Relaxed crystal structures

BaRuO3 (P-6m2), relaxed in r2SCAN:
{"group": "P-6m2", "cell": {"a": 5.744, "c": 5.068}, "sites": [["Ba", "1e", "2/3", "1/3", 0], ["Ba", "1d", "1/3", "2/3", 0.5], ["Ru", "2g", 0, 0, 0.2368], ["O", "3j", 0.1609, 0.8391, 0], ["O", "3k", 0.8506, 0.1494, 0.5]]}

BaRuO3 (Pmn21), relaxed in r2SCAN:
{"group": "Pmn2_1", "cell": {"a": 5.784, "b": 5.133, "c": 9.907}, "sites": [["Ba", "2a", 0, 0.005, 0], ["Ba", "2a", 0, 0.4999, 0.3311], ["Ru", "2a", 0, 0.1761, 0.6647], ["Ru", "2a", 0, 0.6498, 0.665], ["O", "2a", 0, 0.4095, 0.8254], ["O", "2a", 0, 0.9101, 0.5162], ["O", "4b", 0.2207, 0.9109, 0.7396], ["O", "4b", 0.2375, 0.4097, 0.5839]]}

BaRuO3 (Pna21), relaxed in r2SCAN+U:
{"group": "Pna2_1", "cell": {"a": 5.254, "b": 9.91, "c": 5.782}, "sites": [["Ba", "4a", 0.2453, 0.0831, 0], ["Ru", "4a", 0.0985, 0.7499, 0.0004], ["O", "4a", 0.1369, 0.3252, 0.271], ["O", "4a", 0.1491, 0.0947, 0.501], ["O", "4a", 0.162, 0.3253, 0.7297]]}

BaRuO3 (P63/mmc), relaxed in r2SCAN:
{"group": "P6_3/mmc", "cell": {"a": 5.747, "c": 5.065}, "sites": [["Ba", "2c", "1/3", "2/3", 0.25], ["Ru", "2a", 0, 0, 0], ["O", "6h", 0.8449, 0.6898, 0.25]]}

BaRuO3 (P63/mmc), no spin, relaxed in r2SCAN:
{"group": "P6_3/mmc", "cell": {"a": 5.736, "c": 5.051}, "sites": [["Ba", "2c", "1/3", "2/3", 0.25], ["Ru", "2a", 0, 0, 0], ["O", "6h", 0.8444, 0.6888, 0.25]]}

BaRuO3 (Cmcm), relaxed in r2SCAN:
{"group": "Cmcm", "cell": {"a": 3.814, "b": 17.865, "c": 4.086}, "sites": [["Ba", "4c", 0, 0.3304, 0.25], ["Ru", "4c", 0, 0.0647, 0.25], ["O", "4c", 0, 0.9497, 0.25], ["O", "4c", 0, 0.5663, 0.25], ["O", "4c", 0, 0.1801, 0.25]]}

BaRuO3 (R-3m), relaxed in r2SCAN:
{"group": "R-3m", "cell": {"a": 5.761, "c": 36.689}, "sites": [["Ba", "3a", 0, 0, 0], ["Ba", "6c", 0, 0, 0.1342], ["Ba", "6c", 0, 0, 0.2646], ["Ru", "3b", 0, 0, 0.5], ["Ru", "6c", 0, 0, 0.4305], ["Ru", "6c", 0, 0, 0.3628], ["O", "9e", 0.5, 0, 0], ["O", "18h", 0.1566, 0.8434, 0.6036], ["O", "18h", 0.8444, 0.1556, 0.5347]]}

BaRuO3 (Cmcm), relaxed in r2SCAN:
{"group": "Cmcm", "cell": {"a": 6.188, "b": 14.109, "c": 4.204}, "sites": [["Ba", "4c", 0, 0.1775, 0.25], ["Ru", "4c", 0, 0.4226, 0.25], ["O", "4c", 0, 0.556, 0.25], ["O", "8g", 0.2405, 0.3443, 0.25]]}

BaRuO3 (P321), relaxed in r2SCAN:
{"group": "P321", "cell": {"a": 9.959, "c": 5.12}, "sites": [["Ba", "3e", 0.6699, 0, 0], ["Ba", "3f", 0.3323, 0, 0.5], ["Ru", "2c", 0, 0, 0.2634], ["Ru", "2d", "1/3", "2/3", 0.3573], ["Ru", "2d", "1/3", "2/3", 0.8312], ["O", "3e", 0.1486, 0, 0], ["O", "3f", 0.8397, 0, 0.5], ["O", "6g", 0.4817, 0.6671, 0.0965], ["O", "6g", 0.1727, 0.665, 0.5978]]}
